Relaxed structures from a DFT study of a Ge dangling bond (backed by two Ge and one O) near the interface of Al2O3 on Ge(001)

They can include metastable forms and reference structures, such as a clean host or a free molecule. Learned potentials proposed many of the starting structures, and made any amorphous part.

A reaction's end (Al52Ge96H5O90, charge +1), relaxed in HSE06:
243
Lattice="11.3521 0 0 0 11.3521 0 0.9681 0.4424 29.8057" pbc="T T T"
O 8.539 8.728 0.058
Ge 7.164 1.205 0.542
Ge 4.324 4.257 0.547
Ge 1.925 2.066 0.644
Ge 4.486 10.445 0.639
Ge 10.541 4.973 0.723
Ge 1.071 6.607 0.813
Ge 7.433 7.465 0.782
Ge 9.899 9.676 0.855
Ge 5.867 2.855 1.881
Ge 5.678 8.685 1.937
Ge 0.157 3.122 1.974
Ge 2.995 5.729 2.023
Ge 8.667 0.044 2.054
Ge 3.098 0.431 2.122
Ge 8.767 5.876 2.108
Ge 0.162 8.452 2.164
Ge 10.136 1.551 3.346
Ge 7.261 4.361 3.324
Ge 1.609 10.117 3.345
Ge 4.38 7.212 3.398
Ge 7.222 9.996 3.449
Ge 1.658 4.32 3.52
Ge 4.582 1.628 3.586
Ge 10.095 7.203 3.674
Ge 0.2 0.152 4.811
Ge 8.709 2.97 4.784
Ge 5.868 5.801 4.786
Ge 3.017 8.682 4.812
Ge 5.933 0.11 4.915
Ge 0.237 5.752 4.933
Ge 8.652 8.659 4.948
Ge 3.071 2.964 4.958
Ge 1.631 1.515 6.301
Ge 7.346 1.558 6.29
Ge 10.133 4.341 6.275
Ge 4.486 4.427 6.298
Ge 7.265 7.184 6.297
Ge 1.627 7.25 6.283
Ge 4.462 10.051 6.266
Ge 10.128 10.102 6.273
Ge 8.757 0.158 7.725
Ge 5.905 2.98 7.69
Ge 11.558 2.951 7.699
Ge 3.065 5.841 7.701
Ge 8.735 5.782 7.684
Ge 5.872 8.64 7.694
Ge 11.54 8.656 7.684
Ge 3.066 11.455 7.699
Ge 4.491 1.539 9.114
Ge 10.175 1.555 9.148
Ge 1.641 4.391 9.104
Ge 7.345 4.37 9.11
Ge 4.476 7.241 9.122
Ge 10.142 7.213 9.122
Ge 1.634 10.052 9.092
Ge 7.318 10.061 9.109
Ge 3.033 2.933 10.522
Ge 8.748 2.962 10.547
Ge 5.935 5.822 10.476
Ge 11.594 5.812 10.549
Ge 3.037 8.643 10.508
Ge 8.728 8.641 10.543
Ge 11.621 11.49 10.515
Ge 5.945 0.156 10.55
Ge 4.512 4.386 11.824
Ge 4.458 10.073 11.881
Ge 10.182 10.105 11.894
Ge 1.638 1.516 12.018
Ge 7.386 1.553 12.022
Ge 10.205 4.339 11.956
Ge 7.303 7.205 11.967
Ge 1.649 7.266 11.982
Ge 5.895 3.042 13.307
Ge 3.132 5.771 13.258
Ge 8.79 5.773 13.328
Ge 5.826 8.664 13.308
Ge 11.588 8.767 13.361
Ge 3.103 11.432 13.399
Ge 8.907 11.508 13.422
Ge 11.509 2.863 13.467
Ge 1.764 4.307 14.646
Ge 7.316 10.082 14.61
Ge 4.624 1.492 14.721
Ge 10.162 7.297 14.683
Ge 7.425 4.307 14.775
Ge 4.447 7.192 14.752
Ge 1.624 10.144 14.925
Ge 10.102 1.606 15.16
Ge 11.744 5.889 15.843
Ge 6.426 0.498 15.982
Ge 6.246 6.051 15.986
Ge 8.537 8.569 16.024
Ge 3.087 2.787 16.098
Ge 2.772 8.352 16.159
Ge 7.925 2.466 16.38
Ge 0.569 0.434 16.564
O 7.451 7.232 16.664
O 1.493 7.058 16.817
H 11.028 5.22 17.029
O 1.762 1.898 17.078
O 6.386 3.124 17.373
O 9.117 9.476 17.364
H 5.899 11.516 17.365
O 3.612 9.108 17.451
O 3.579 3.532 17.636
O 5.782 5.837 17.71
O 8.718 2.33 18.056
O 11.72 10.986 18.073
O 6.505 9.148 18.192
Al 5.264 4.21 18.388
Al 6.627 7.34 18.53
Al 1.861 3.138 18.571
Al 1.007 6.749 18.586
Al 4.81 9.165 18.671
O 1.703 5.083 18.807
Al 7.074 2.409 18.984
O 11.432 3.061 18.974
Al 8.379 9.357 18.974
O 5.811 1.271 19.227
O 1.29 8.317 19.176
O 10.774 6.197 19.336
O 8.163 7.565 19.387
Al 11.725 9.771 19.368
Al 9.891 2.229 19.531
O 5.09 7.668 19.556
O 6.622 3.952 19.708
O 4.384 4.758 19.819
O 10.092 9.153 19.823
O 4.49 10.38 19.912
Al 11.234 4.572 20.034
O 7.749 10.661 20.015
O 2.512 3.001 20.225
Al 6.062 11.272 20.195
Al 2.732 4.918 20.321
Al 9.815 7.43 20.319
O 8.141 1.891 20.357
O 10.308 0.702 20.543
O 9.808 3.726 20.693
O 1.402 10.691 20.678
Al 5.652 4.416 21.115
O 2.988 6.571 21.062
Al 3.138 10.466 21.078
Al 4.562 7.482 21.24
O 1.097 4.958 21.282
Al 8.591 11.666 21.315
Al 11.673 0.442 21.63
Al 8.46 3.096 21.633
O 5.68 6.111 21.688
O 11.216 7.375 21.711
O 8.822 6.981 21.825
Al 2.774 2.385 21.87
Al 1.44 6.605 21.915
O 3.498 0.641 22.011
O 3.561 8.982 22.002
O 6.302 11.48 21.976
O 4.595 3.292 22.052
O 6.267 8.48 22.097
O 1.029 1.876 22.334
O 7.3 4.218 22.303
Al 7.11 6.953 22.262
O 8.879 1.637 22.585
O 8.538 10.297 22.595
Al 4.957 0.581 23.047
Al 10.102 7.098 23.046
Al 6.802 9.848 23.058
O 11.345 10.866 23.136
O 2.624 3.24 23.517
O 1.786 6.686 23.572
Al 3.917 9.054 23.75
Al 4.352 3.447 23.797
Al 9.803 10.211 23.834
O 7.427 6.416 23.936
O 5.179 10.363 23.871
Al 0.943 2.691 24.045
Al 7.158 4.573 24.064
O 10.464 5.804 24.238
O 10.101 8.469 24.157
O 4.9 1.818 24.293
Al 8.958 1.814 24.314
O 10.392 2.896 24.386
O 4.463 7.603 24.447
O 7.439 2.762 24.477
O 5.34 4.758 24.537
Al 1.108 10.913 24.543
O 2.674 10.057 24.622
Al 0.857 5.94 24.734
O 7.208 9.075 24.787
O 9.162 11.479 24.915
O 1.367 1.236 25.07
O 0.909 4.257 25.23
Al 10.036 4.392 25.369
Al 7.699 7.429 25.353
Al 4.938 6.318 25.454
O 8.25 4.689 25.621
O 11.404 10.026 25.641
Al 10.797 8.271 25.915
Al 5.309 1.458 26.019
O 12.124 7.03 26.128
O 6.705 11.7 26.105
Al 7.45 3.191 26.227
Al 6.516 9.956 26.198
Al 3.339 10.225 26.315
O 3.8 0.651 26.449
O 9.121 7.611 26.367
O 6.398 6.848 26.468
O 8.727 2.048 26.576
Al 8.547 11.568 26.621
Al 2.163 1.481 26.741
O 5.861 2.92 26.796
O 2.777 3.153 26.787
O 3.801 5.938 26.788
O 4.974 9.645 26.91
Al 0.924 3.875 27.012
O 2.839 8.616 27.006
O 10.465 4.04 27.068
Al 2.189 6.94 27.307
O 7.998 9.914 27.264
O 1.831 11.017 27.289
O 11.962 2.177 27.511
Al 11.4 10.508 27.455
O 10.082 11.663 27.591
Al 10.16 2.213 27.703
Al 3.406 4.452 27.72
O 10.77 8.863 27.658
O 1.752 5.194 27.918
Al 9.043 8.614 27.905
Al 6.448 6.791 28.268
Al 4.096 8.696 28.321
H 4.651 1.399 28.649
H 5.36 1.616 28.707
O 6.139 5.21 28.93
O 8.066 7.401 28.866
O 2.611 7.517 29.019
O 5.39 7.872 29.048
Al 2.307 11.062 29.03
O 2.524 1.402 29.164
O 9.175 2.415 29.196
H 10.922 5.058 29.173
O 11.978 10.592 29.339
O 3.853 10.218 29.373
O 3.852 3.842 29.465
O 6.9 11.745 29.771
